Relaxed point defects in Ta11V4 (P42/mnm)

Each is one defect in a periodic cell, named by the atoms that it adds and removes. Nearby atoms may have rearranged, and its site needn't be the most stable one. Unless it was free, the lattice is the bulk crystal's, which may come from another functional.

One interstitial C atom (CTa66V24), relaxed in r2SCAN with the lattice free:
91
Lattice="9.8914 0.0225 -0.0341 0.0224 9.9102 -0.0609 -0.0543 -0.0971 15.7195" pbc="T T T"
Ta 8.66 5.369 -0.063
Ta 3.928 3.97 -0.024
Ta 1.294 4.668 -0.034
Ta 6.015 6.073 -0.027
V 0.695 7.419 -0.048
V 2.574 9.287 -0.046
Ta 6.812 3.279 1.214
Ta 8.09 8.146 1.211
Ta 1.878 1.857 1.285
Ta 3.135 6.852 1.272
Ta 6.292 0.551 2.275
Ta 8.923 1.118 2.532
Ta 9.585 3.735 2.537
Ta 1.075 8.874 2.536
V 4.311 2.476 2.566
V 2.424 4.284 2.596
Ta 4.942 5.008 2.587
V 7.471 5.705 2.578
Ta 0.325 6.242 2.564
V 5.609 7.576 2.579
Ta 3.763 9.597 2.6
Ta 7.927 8.13 3.845
Ta 1.863 1.783 3.897
Ta 6.789 3.144 3.852
Ta 3.054 6.756 3.905
C 5.89 9.344 3.851
Ta 9.841 9.885 5.106
V 7.266 0.605 5.153
Ta 4.605 1.151 5.165
V 9.202 2.497 5.156
Ta 3.883 3.83 5.196
Ta 1.232 4.556 5.207
Ta 8.6 5.242 5.189
Ta 5.975 5.866 5.235
V 0.598 7.323 5.188
V 2.465 9.139 5.179
Ta 5.108 8.408 5.466
Ta 1.81 1.756 6.511
Ta 6.744 3.019 6.48
Ta 2.985 6.663 6.535
Ta 8.003 7.995 6.485
Ta 6.152 0.239 7.835
Ta 8.788 0.987 7.78
V 4.238 2.332 7.792
Ta 9.521 3.619 7.79
V 2.374 4.187 7.824
Ta 4.903 4.863 7.831
V 7.438 5.537 7.817
Ta 0.279 6.135 7.817
Ta 0.987 8.778 7.771
Ta 3.626 9.501 7.843
V 5.587 7.391 7.932
Ta 1.79 1.765 9.133
Ta 6.739 3.038 9.113
Ta 3.066 6.717 9.141
Ta 8.027 8.002 9.093
V 7.313 0.613 10.426
V 9.18 2.478 10.405
Ta 3.862 3.836 10.45
Ta 8.596 5.227 10.423
V 0.637 7.3 10.422
V 2.496 9.171 10.412
Ta 9.865 9.857 10.354
Ta 4.564 1.205 10.456
Ta 1.228 4.548 10.45
Ta 5.956 5.928 10.456
Ta 5.242 8.58 10.45
Ta 6.743 3.068 11.727
Ta 3.077 6.727 11.743
Ta 8.037 8.017 11.707
Ta 1.791 1.773 11.76
Ta 6.167 0.282 13.02
Ta 8.816 1.006 13.01
Ta 9.535 3.65 13.018
V 7.451 5.583 13.04
V 5.586 7.434 13.04
Ta 1.024 8.794 13.018
Ta 3.652 9.52 13.008
V 4.232 2.371 13.053
V 2.384 4.228 13.069
Ta 4.913 4.905 13.069
Ta 0.306 6.158 13.053
Ta 6.762 3.079 14.338
Ta 8.03 8.028 14.31
Ta 1.802 1.786 14.373
Ta 3.083 6.748 14.372
V 7.353 0.651 15.543
Ta 4.578 1.238 15.624
V 9.216 2.51 15.635
Ta 5.265 8.614 15.62
Ta -0.025 -0.057 15.682
